Relaxed surfaces of Cr3BC (Cmcm)

Miller indices refer to the conventional cell with roughly a = 2.9 Å, b = 9.3 Å, c = 7.0 Å. A slab's termination, or an adsorbate's site, needn't be the most stable one. Unless it was free, the lattice is the bulk crystal's, which may come from another functional.

A (130) slab (20 B, 20 C and 60 Cr atoms), relaxed in r2SCAN:
100
Lattice="7.0854 0 0 0 12.5632 0 0 0 23.7333" pbc="T T F"
B 1.771 6.021 7.262
B 1.771 12.302 7.262
Cr 1.771 1.969 7.517
C 3.672 2.363 7.494
C 6.956 2.363 7.494
Cr 1.771 8.251 7.517
C 3.672 8.645 7.494
C 6.956 8.645 7.494
Cr 0.424 4.303 7.626
Cr 3.118 4.303 7.626
Cr 0.424 10.584 7.626
Cr 3.118 10.584 7.626
Cr 3.911 0.425 7.894
Cr 6.717 0.425 7.894
B 5.314 4.998 7.904
Cr 3.911 6.707 7.894
Cr 6.717 6.707 7.894
B 5.314 11.28 7.904
Cr 5.314 2.93 8.198
Cr 5.314 9.212 8.198
B 1.771 4 9.254
Cr 1.771 6.105 9.327
B 1.771 10.282 9.254
Cr 1.771 12.387 9.327
Cr 0.406 2.293 9.651
Cr 3.137 2.293 9.651
Cr 0.406 8.575 9.651
Cr 3.137 8.575 9.651
C 3.57 0.373 9.775
C 7.058 0.373 9.775
C 3.57 6.655 9.775
C 7.058 6.655 9.775
Cr 3.983 4.729 9.938
Cr 6.645 4.729 9.938
Cr 3.983 11.011 9.938
Cr 6.645 11.011 9.938
B 5.314 3.008 10.249
B 5.314 9.29 10.249
Cr 5.314 0.962 10.35
Cr 5.314 7.244 10.35
B 1.771 2.054 11.348
Cr 1.771 4.116 11.303
B 1.771 8.336 11.348
Cr 1.771 10.397 11.303
Cr 0.43 0.325 11.706
Cr 3.112 0.325 11.706
Cr 0.43 6.606 11.706
Cr 3.112 6.606 11.706
C 0 4.691 11.867
C 3.543 4.691 11.867
C 0 10.973 11.867
C 3.543 10.973 11.867
Cr 3.973 2.775 12.028
Cr 6.655 2.775 12.028
Cr 3.973 9.057 12.028
Cr 6.655 9.057 12.028
B 5.314 1.046 12.385
Cr 5.314 5.266 12.43
B 5.314 7.328 12.385
Cr 5.314 11.548 12.43
Cr 1.771 2.138 13.383
Cr 1.771 8.419 13.383
B 1.771 0.092 13.484
B 1.771 6.374 13.484
Cr 0.44 4.653 13.796
Cr 3.102 4.653 13.796
Cr 0.44 10.934 13.796
Cr 3.102 10.934 13.796
C 0.027 2.727 13.959
C 3.515 2.727 13.959
C 0.027 9.009 13.959
C 3.515 9.009 13.959
Cr 3.949 0.807 14.082
Cr 6.679 0.807 14.082
Cr 3.949 7.089 14.082
Cr 6.679 7.089 14.082
Cr 5.314 3.276 14.406
Cr 5.314 9.558 14.406
B 5.314 5.382 14.48
B 5.314 11.663 14.48
Cr 1.771 0.17 15.536
Cr 1.771 6.451 15.536
Cr 0.369 2.675 15.839
Cr 3.174 2.675 15.839
B 1.771 4.383 15.83
Cr 0.369 8.956 15.839
Cr 3.174 8.956 15.839
B 1.771 10.665 15.83
Cr 3.967 5.079 16.107
Cr 6.661 5.079 16.107
Cr 3.967 11.361 16.107
Cr 6.661 11.361 16.107
C 0.13 0.737 16.239
C 3.413 0.737 16.239
Cr 5.314 1.131 16.217
C 0.13 7.019 16.239
C 3.413 7.019 16.239
Cr 5.314 7.413 16.217
B 5.314 3.361 16.472
B 5.314 9.643 16.472

A (131) slab (24 B, 24 C and 72 Cr atoms), relaxed in r2SCAN with the first 40 atoms held:
120
Lattice="7.6449 0 0 3.2342 12.1398 0 0 0 25.6203" pbc="T T F"
Cr 5.888 0.809 11.149
Cr 7.505 6.878 11.149
Cr 3.308 0.11 11.208
B 3.847 2.084 11.164
B 7.67 2.13 11.205
Cr 5.628 3.405 11.22
Cr 8.209 4.104 11.162
C 6.567 5.142 11.185
Cr 4.925 6.18 11.208
B 5.464 8.154 11.164
B 9.287 8.2 11.205
Cr 7.245 9.475 11.22
Cr 9.826 10.174 11.162
C 8.184 11.212 11.185
Cr 0.728 0.147 11.908
Cr 2.345 6.217 11.908
C 2.205 4.267 12.187
C 3.822 10.337 12.187
Cr 2.066 2.317 12.466
Cr 3.683 8.387 12.466
B 2.769 0.334 13.169
B 6.591 0.38 13.21
Cr 4.55 1.656 13.225
Cr 7.131 2.354 13.166
C 5.489 3.392 13.189
Cr 3.847 4.43 13.212
Cr 6.427 5.129 13.154
B 4.386 6.404 13.169
B 8.209 6.45 13.21
Cr 6.167 7.725 13.225
Cr 8.748 8.424 13.166
C 7.106 9.462 13.189
Cr 5.464 10.5 13.212
Cr 8.044 11.199 13.154
Cr 1.267 4.467 13.913
Cr 2.884 10.537 13.913
C 1.127 2.517 14.192
C 2.744 8.587 14.192
Cr 0.988 0.568 14.471
Cr 2.605 6.638 14.471
C 7.013 2.617 6.909
C 8.63 8.686 6.909
Cr 5.486 3.683 7.22
B 6.172 5.523 7.158
Cr 7.103 9.753 7.22
B 7.789 11.592 7.158
Cr 6.255 0.783 7.292
Cr 8.046 4.338 7.259
B 2.188 5.627 7.254
Cr 7.872 6.853 7.292
Cr 9.663 10.408 7.259
B 3.805 11.697 7.254
Cr 1.019 1.782 7.495
Cr 2.636 7.852 7.495
C 2.888 1.728 7.974
Cr 2.857 3.697 8.004
C 4.505 7.798 7.974
Cr 4.474 9.767 8.004
Cr 4.21 5.87 8.366
Cr 5.827 11.939 8.366
C 5.984 0.846 9.192
Cr 4.336 1.863 9.186
Cr 6.91 2.578 9.173
B 4.908 3.841 9.158
B 1.097 3.853 9.2
Cr 6.703 5.151 9.225
C 7.601 6.916 9.192
Cr 5.953 7.933 9.186
Cr 8.527 8.648 9.173
B 2.714 9.923 9.2
B 6.525 9.911 9.158
Cr 8.32 11.221 9.225
Cr 1.627 5.897 9.251
Cr 3.244 11.966 9.251
Cr 1.802 1.879 9.942
Cr 3.419 7.949 9.942
C 3.32 6.009 10.161
C 4.937 12.079 10.161
Cr 3.145 4.063 10.461
Cr 4.762 10.133 10.461
Cr 6.047 0.578 15.156
C 4.434 1.645 15.211
Cr 2.767 2.66 15.191
Cr 5.355 3.422 15.17
B 3.294 4.679 15.165
B 7.152 4.685 15.238
Cr 5.109 5.977 15.201
Cr 7.664 6.648 15.156
C 6.051 7.715 15.211
Cr 4.384 8.729 15.191
Cr 6.972 9.492 15.17
B 4.911 10.749 15.165
B 8.769 10.755 15.238
Cr 6.726 12.047 15.201
Cr 7.843 2.718 15.918
Cr 9.461 8.788 15.918
C 7.664 0.759 16.185
C 9.281 6.829 16.185
Cr 1.58 4.885 16.508
Cr 3.197 10.955 16.508
Cr 1.769 0.817 17.061
Cr 4.357 1.599 17.099
Cr 4.017 4.276 17.149
Cr 3.387 6.886 17.061
Cr 5.974 7.669 17.099
Cr 5.634 10.346 17.149
B 2.287 2.84 17.194
Cr 6.591 4.979 17.176
B 3.904 8.91 17.194
Cr 8.208 11.049 17.176
C 5.026 5.988 17.413
C 6.643 12.058 17.413
B 5.965 3.053 17.47
B 7.582 9.123 17.47
Cr 6.652 0.973 17.795
Cr 8.269 7.043 17.795
C 8.157 5.161 18.185
C 9.775 11.231 18.185
Cr 8.143 3.209 18.338
Cr 9.76 9.279 18.338
